Relaxed structures: Fm-3m Cu(111) on P-3m1 SnSe2(0001)

7 cells of Cu(111) on 3 of SnSe2(0001), with [2-31] along [1-100]; the film is strained by −0.5% and −0.5% in the plane and +0.3% along its normal. The learned potential PET-MAD placed the film on the substrate, for up to three pairs of terminations. DFT then relaxed up to 6 Å on each side of the interface, with the rest of the substrate held and the rest of the film rigid, and the same atoms of each slab alone.

The interface (Cu42Se24Sn12), relaxed in r2SCAN+rVV10:
78
Lattice="0 6.6416 0 -5.7518 -3.3208 0 0 0 48" pbc="T T F"
Se -3.827 -2.209 6.961
Se -5.744 1.112 6.961
Se -1.91 1.112 6.961
Sn -3.827 0.003 8.529
Sn -5.744 3.324 8.529
Sn -1.909 3.324 8.529
Se -5.747 -1.104 10.102
Se -1.912 -1.104 10.102
Se -3.83 2.217 10.102
Se -3.834 -2.214 13.135
Se -1.917 1.107 13.135
Se 0 4.428 13.135
Sn -3.834 0 14.711
Sn 0 0 14.711
Sn -1.917 3.321 14.711
Se -1.917 -1.107 16.286
Se -3.834 2.214 16.286
Se 0 2.214 16.286
Se -3.834 -2.214 19.355
Se -1.917 1.107 19.355
Se 0 4.428 19.355
Sn -3.834 0 20.931
Sn 0 0 20.931
Sn -1.917 3.321 20.931
Se -1.917 -1.107 22.506
Se -3.834 2.214 22.506
Se 0 2.214 22.506
Se -1.921 1.126 25.434
Se -3.832 4.423 25.439
Se -0.021 4.428 25.438
Sn -3.84 0.007 26.914
Sn -0.011 0.006 27.049
Sn -1.925 3.324 26.989
Se -2.068 -1.164 28.831
Se -5.739 -0.941 28.827
Se -3.708 2.133 28.827
Cu -3.573 -1.417 30.797
Cu -5.207 0.487 30.797
Cu -2.74 0.951 30.792
Cu -1.924 3.328 30.79
Cu -0.284 1.405 30.93
Cu -4.407 2.87 30.93
Cu -1.073 5.71 30.928
Cu -4.911 -0.947 32.901
Cu -2.474 -0.455 32.899
Cu -0.001 0.003 32.944
Cu -4.118 1.409 32.899
Cu -1.667 1.904 32.892
Cu -3.273 3.814 32.892
Cu -0.814 4.253 32.891
Cu -4.642 -2.364 34.972
Cu -3.826 0.006 34.969
Cu -1.364 0.485 34.97
Cu -5.471 1.898 34.972
Cu -3.01 2.381 34.956
Cu -0.539 2.847 34.954
Cu -2.178 4.755 34.953
Cu -3.55 -1.409 37.026
Cu -5.193 0.488 37.026
Cu -2.728 0.963 37.026
Cu -0.263 1.437 37.026
Cu -4.371 2.86 37.026
Cu -1.906 3.335 37.026
Cu -1.085 5.707 37.026
Cu -5.732 -3.306 39.065
Cu -4.91 -0.934 39.065
Cu -2.445 -0.46 39.065
Cu -4.089 1.438 39.065
Cu -1.624 1.912 39.065
Cu -3.267 3.81 39.065
Cu -0.802 4.284 39.065
Cu -4.637 -2.357 41.101
Cu -3.816 0.015 41.101
Cu -1.351 0.489 41.101
Cu -5.459 1.912 41.101
Cu -2.994 2.387 41.101
Cu -0.529 2.861 41.101
Cu -2.172 4.759 41.101

The strained slab of Fm-3m Cu(111) alone (Cu42), relaxed in r2SCAN+rVV10:
42
Lattice="0 6.6416 0 -5.7518 -3.3208 0 0 0 24" pbc="T T F"
Cu -3.569 -1.424 6.869
Cu -5.212 0.473 6.869
Cu -2.747 0.948 6.869
Cu -0.282 1.422 6.87
Cu -4.391 2.845 6.869
Cu -1.926 3.32 6.869
Cu -1.104 5.692 6.869
Cu -4.935 -0.952 8.912
Cu -2.47 -0.477 8.912
Cu -0.005 -0.003 8.912
Cu -4.114 1.421 8.912
Cu -1.648 1.895 8.911
Cu -3.292 3.793 8.911
Cu -0.827 4.267 8.911
Cu -4.654 -2.373 10.962
Cu -3.833 -0.001 10.962
Cu -1.367 0.473 10.962
Cu -5.476 1.896 10.962
Cu -3.011 2.371 10.962
Cu -0.546 2.845 10.962
Cu -2.189 4.743 10.962
Cu -3.561 -1.416 13.02
Cu -5.204 0.481 13.02
Cu -2.739 0.956 13.02
Cu -0.274 1.43 13.02
Cu -4.382 2.853 13.02
Cu -1.917 3.328 13.02
Cu -1.096 5.7 13.02
Cu -5.743 -3.313 15.059
Cu -4.921 -0.941 15.059
Cu -2.456 -0.466 15.059
Cu -4.1 1.431 15.059
Cu -1.635 1.906 15.059
Cu -3.278 3.803 15.059
Cu -0.813 4.278 15.059
Cu -4.648 -2.364 17.095
Cu -3.826 0.008 17.095
Cu -1.361 0.482 17.095
Cu -5.47 1.906 17.095
Cu -3.005 2.38 17.095
Cu -0.54 2.854 17.095
Cu -2.183 4.752 17.095
